Relaxed point defects in AgGaO2 (Pna21)

Each is one defect in a periodic cell, named by the atoms that it adds and removes. Nearby atoms may have rearranged, and its site needn't be the most stable one. Unless it was free, the lattice is the bulk crystal's, which may come from another functional.

Ga in place of one O atom (Ag16Ga17O31, charge -1), loosely relaxed in r2SCAN:
64
Lattice="-5.5312 -7.1605 5.5044 5.5312 -7.1605 5.5044 -5.5312 7.1605 5.5044" pbc="T T T"
Ag 0.712 -1.22 3.13
O -0.329 -4.166 4.575
O -3.11 0.648 4.65
O -3.409 -2.411 5.066
O -0.73 -1.17 5.144
Ag 0.196 -6.228 5.498
Ag 3.149 -4.409 5.549
Ga -2.503 -0.864 5.546
Ag -5.414 0.739 5.502
Ga -5.227 4.47 5.531
Ag -4.778 -6.439 5.552
Ag -2.504 -4.576 5.558
Ga -5.13 -2.895 5.555
Ga 0.19 -2.719 5.586
Ag -2.499 2.689 5.632
O -2.083 -7.762 7.213
O 3.348 -7.292 7.424
O -5.288 -2.987 7.401
O -0.12 -3.023 7.363
O -2.687 -0.632 7.385
O -5.38 4.219 7.351
Ga -5.919 -6.429 7.696
O -7.668 2.451 7.741
O 0.562 -5.938 7.821
O -4.846 1.3 7.803
O -2.326 -4.876 7.886
O -2.023 2.297 7.935
Ag -2.543 -9.837 8.049
O 2.963 -4.283 8.02
Ag -5.685 -0.831 8.099
Ag -0.442 -0.787 8.23
Ag 2.505 -9.702 8.251
Ga -3.065 -6.563 8.251
Ga -0.544 -4.528 8.331
Ga -3.134 0.886 8.342
Ga -5.92 2.721 8.255
Ag 0.025 -8.058 8.416
Ga 2.315 -5.99 8.382
Ga -6.244 -4.222 8.394
Ag -3.122 -2.693 8.481
O -8.374 0.537 9.903
O -0.051 -11.589 10.122
O -2.515 -6.614 10.052
O -0.254 -4.196 10.124
O -5.815 -4.036 10.195
O -3.041 0.647 10.173
O -6.073 -1.196 10.421
O -0.697 -8.693 10.523
O -0.651 -1.177 10.537
O -3.576 -9.562 10.553
Ag -5.081 -6.236 10.632
O -8.958 -2.373 10.674
Ag -2.623 -4.494 10.866
Ga -7.829 -0.923 10.904
Ga -2.401 -8.194 10.991
O -3.34 -2.292 10.994
Ga -2.341 -0.747 11.134
Ga -5.161 -2.616 11.153
O -2.421 -7.787 12.777
O -5.343 -2.995 12.954
O -4.806 -6.016 13.088
Ga -3.042 -6.268 13.6
Ag -3.593 -9.44 13.824
Ga -5.753 -4.595 13.789

Ga in place of one Ag atom (Ag15Ga17O32, charge +2), loosely relaxed in r2SCAN:
64
Lattice="-5.5312 -7.1605 5.5044 5.5312 -7.1605 5.5044 -5.5312 7.1605 5.5044" pbc="T T T"
O -2.043 2.394 2.397
Ag -0.229 -0.839 2.816
O -0.204 -4.156 4.532
O -3.071 0.628 4.648
O -3.481 -2.398 5.047
Ga -4.967 -6.192 5.192
O -0.737 -1.18 5.153
Ag 0.278 -6.234 5.516
Ga -5.234 -2.696 5.543
Ga 0.312 -2.675 5.498
Ag -5.356 0.944 5.456
Ag -2.339 2.685 5.495
Ga -5.149 4.618 5.494
Ag -2.313 -4.354 5.558
Ag 2.853 -4.423 5.573
Ga -2.543 -0.888 5.554
O -4.782 -5.899 7.207
O 0.261 -3.019 7.307
O -5.435 4.259 7.285
O -2.443 -7.817 7.362
O 3.112 -7.663 7.391
O -5.286 -2.905 7.361
O -2.642 -0.6 7.373
O -2.113 -4.772 7.83
O -4.935 1.24 7.798
O 0.662 -5.958 7.866
O -7.746 2.394 7.921
O -2.135 2.387 7.858
Ga -3.106 -6.292 8.128
Ga -5.769 -4.492 8.124
Ag -0.373 -1.055 8.144
Ag -3.16 -9.851 8.242
Ag 2.461 -9.711 8.239
Ag -0.129 -8.151 8.184
Ag -5.867 -0.85 8.242
Ga -5.932 2.742 8.213
Ga 2.435 -6.231 8.328
Ga -0.341 -4.459 8.285
Ag -2.986 -2.667 8.344
Ga -3.177 0.909 8.282
O -5.407 -4.257 9.944
O -3.147 -6.566 9.962
O -0.281 -3.988 10.072
O -2.94 0.664 10.107
O -0.159 -11.555 10.292
O -8.646 0.54 10.266
O -0.724 -8.411 10.514
O -3.464 -9.506 10.55
O -8.892 -2.407 10.568
O -6.078 -1.285 10.593
Ag -5.513 -6.296 10.685
O -3.222 -2.336 10.711
O -0.393 -0.758 10.75
Ga -2.48 -7.993 10.945
Ag -2.393 -4.637 11.028
Ga -5.014 -2.768 11.007
Ga -7.833 -0.988 11.068
Ga -2.311 -0.765 11.074
O -2.653 -7.687 12.782
O -5.259 -3.19 12.816
Ag -2.936 -9.804 13.67
Ga -3.13 -6.293 13.858
Ga -5.927 -4.532 13.873
O -4.996 -6.149 14.051

One Ag vacancy (Ag39Ga40O80, charge -1), relaxed in r2SCAN:
159
Lattice="5.5312 7.1605 -11.0087 5.5312 -7.1605 -11.0087 -11.0623 7.1605 -5.5044" pbc="T T T"
Ag 2.502 4.512 -24.768
Ag -0.235 6.24 -24.828
O 5.302 2.996 -22.922
O 2.13 4.762 -22.41
O -0.641 5.971 -22.427
Ag 3.027 2.645 -22.007
Ga 0.348 4.474 -21.993
Ga -2.415 6.265 -21.995
Ag 0.27 8.095 -22.033
Ag -2.498 9.807 -22.021
O 8.502 -0.596 -20.177
O 0.225 4.166 -20.175
O 5.75 4.164 -20.169
O -2.542 6.567 -20.175
O 2.987 6.566 -20.167
O 0.634 1.187 -19.662
O 6.164 1.185 -19.654
O -2.127 2.392 -19.687
O 3.401 2.384 -19.66
O 0.631 8.346 -19.669
O -2.136 9.551 -19.668
Ag -3.041 4.497 -19.253
Ag 2.499 4.502 -19.253
Ag -0.267 6.228 -19.259
Ga 2.406 0.884 -19.232
Ga 7.949 0.886 -19.246
Ga -0.361 2.691 -19.237
Ga 5.177 2.687 -19.232
Ga -3.12 8.044 -19.241
O -2.881 0.618 -17.425
O 2.543 0.581 -17.416
O 8.063 0.579 -17.424
O -0.213 2.991 -17.423
O 5.304 2.994 -17.415
O -2.976 7.749 -17.422
O 2.539 7.741 -17.422
O 7.649 -2.395 -16.91
O 4.887 -1.199 -16.901
O -3.411 4.772 -16.912
O 2.126 4.766 -16.91
O -0.64 5.969 -16.91
O 4.889 5.967 -16.914
O -3.399 11.929 -16.899
Ga 5.876 -2.703 -16.469
Ga 3.112 -0.897 -16.477
Ag 0.246 0.918 -16.504
Ag 5.791 0.921 -16.507
Ag -2.537 2.65 -16.508
Ag 3.022 2.649 -16.502
Ga -5.191 4.442 -16.49
Ga 0.348 4.465 -16.482
Ga 5.881 4.469 -16.475
Ga -2.419 6.266 -16.484
Ga 3.116 6.267 -16.479
Ag -5.266 8.078 -16.5
Ag 0.262 8.087 -16.502
Ag -2.51 9.819 -16.506
Ga -5.186 11.638 -16.493
O 5.747 -3.018 -14.659
O -2.514 -0.588 -14.655
O 2.984 -0.597 -14.659
O -5.305 4.163 -14.663
O 0.226 4.163 -14.664
O 5.758 4.161 -14.662
O -2.539 6.57 -14.665
O 2.982 6.561 -14.666
O -5.302 11.309 -14.672
O 0.64 1.191 -14.158
O 6.165 1.17 -14.164
O 3.41 2.382 -14.163
O 0.637 8.344 -14.162
O -2.13 9.545 -14.155
O -4.904 1.153 -14.098
O -2.131 2.389 -14.146
O -4.9 8.335 -14.147
Ag -0.257 -0.933 -13.751
Ga -5.873 2.659 -13.763
Ag -3.036 4.498 -13.759
Ag -5.794 6.213 -13.752
Ga 5.191 -4.498 -13.681
Ag 2.528 -2.685 -13.747
Ag 5.273 -0.958 -13.735
Ga -3.135 0.885 -13.737
Ga 2.413 0.886 -13.729
Ga -0.359 2.688 -13.728
Ga 5.187 2.682 -13.73
Ag 2.514 4.504 -13.731
Ag -0.258 6.228 -13.747
Ag 5.289 6.251 -13.694
Ga -3.122 8.043 -13.731
Ga 2.414 8.038 -13.725
Ga -5.886 9.845 -13.733
Ga -0.353 9.844 -13.73
O 5.252 -4.157 -11.896
O -2.964 0.585 -11.911
O 2.546 0.593 -11.909
O -5.773 3.003 -11.932
O -0.219 2.998 -11.911
O 5.337 2.967 -11.914
O -2.991 7.741 -11.913
O 2.503 7.733 -11.91
O -5.751 10.151 -11.916
O 2.124 -2.382 -11.411
O -0.634 -1.19 -11.399
O 4.899 -1.18 -11.384
O -3.41 4.765 -11.403
O 2.13 4.777 -11.396
O 4.888 5.936 -11.447
O -6.173 5.976 -11.401
O -0.645 5.97 -11.404
Ag 3.063 -4.514 -11.025
Ga 0.356 -2.692 -10.977
Ga -2.412 -0.894 -10.978
Ga 3.12 -0.889 -10.977
Ag 0.262 0.929 -11.006
Ag -2.506 2.648 -11.008
Ag 3.039 2.672 -11.011
Ga -5.191 4.464 -10.988
Ga 0.36 4.477 -10.977
Ga -7.95 6.273 -10.973
Ga -2.419 6.264 -10.976
Ga 3.16 6.28 -10.988
Ag -5.273 8.087 -10.996
Ag 0.264 8.088 -10.993
Ag -8.039 9.809 -11.003
O 2.98 -0.592 -9.159
O -5.313 4.165 -9.167
O 0.216 4.168 -9.161
O -8.073 6.578 -9.161
O -2.545 6.569 -9.158
O 3.397 -4.77 -8.656
O 0.632 1.189 -8.657
O -2.135 2.386 -8.656
O 3.4 2.386 -8.656
Ag 2.511 4.51 -8.251
Ag 2.515 -2.665 -8.248
Ag -0.26 -0.93 -8.244
Ga -3.125 0.883 -8.229
Ga 2.408 0.886 -8.23
Ga -5.89 2.689 -8.233
Ga -0.359 2.691 -8.229
Ag -8.562 4.52 -8.233
Ag -3.036 4.502 -8.246
Ag -5.811 6.228 -8.228
Ag -0.259 6.231 -8.237
Ga -8.651 8.053 -8.204
O 2.538 0.583 -6.415
O -5.752 2.987 -6.415
O -0.23 2.992 -6.415
O 2.124 -2.391 -5.898
O -3.407 4.763 -5.902
O -6.176 5.958 -5.889
Ag 0.26 0.927 -5.485
Ag -2.501 2.646 -5.483
Ga -5.186 4.465 -5.471
Ga -7.965 6.292 -5.472
O -5.296 4.155 -3.653
O 0.654 1.19 -3.177
O -2.113 2.362 -3.161
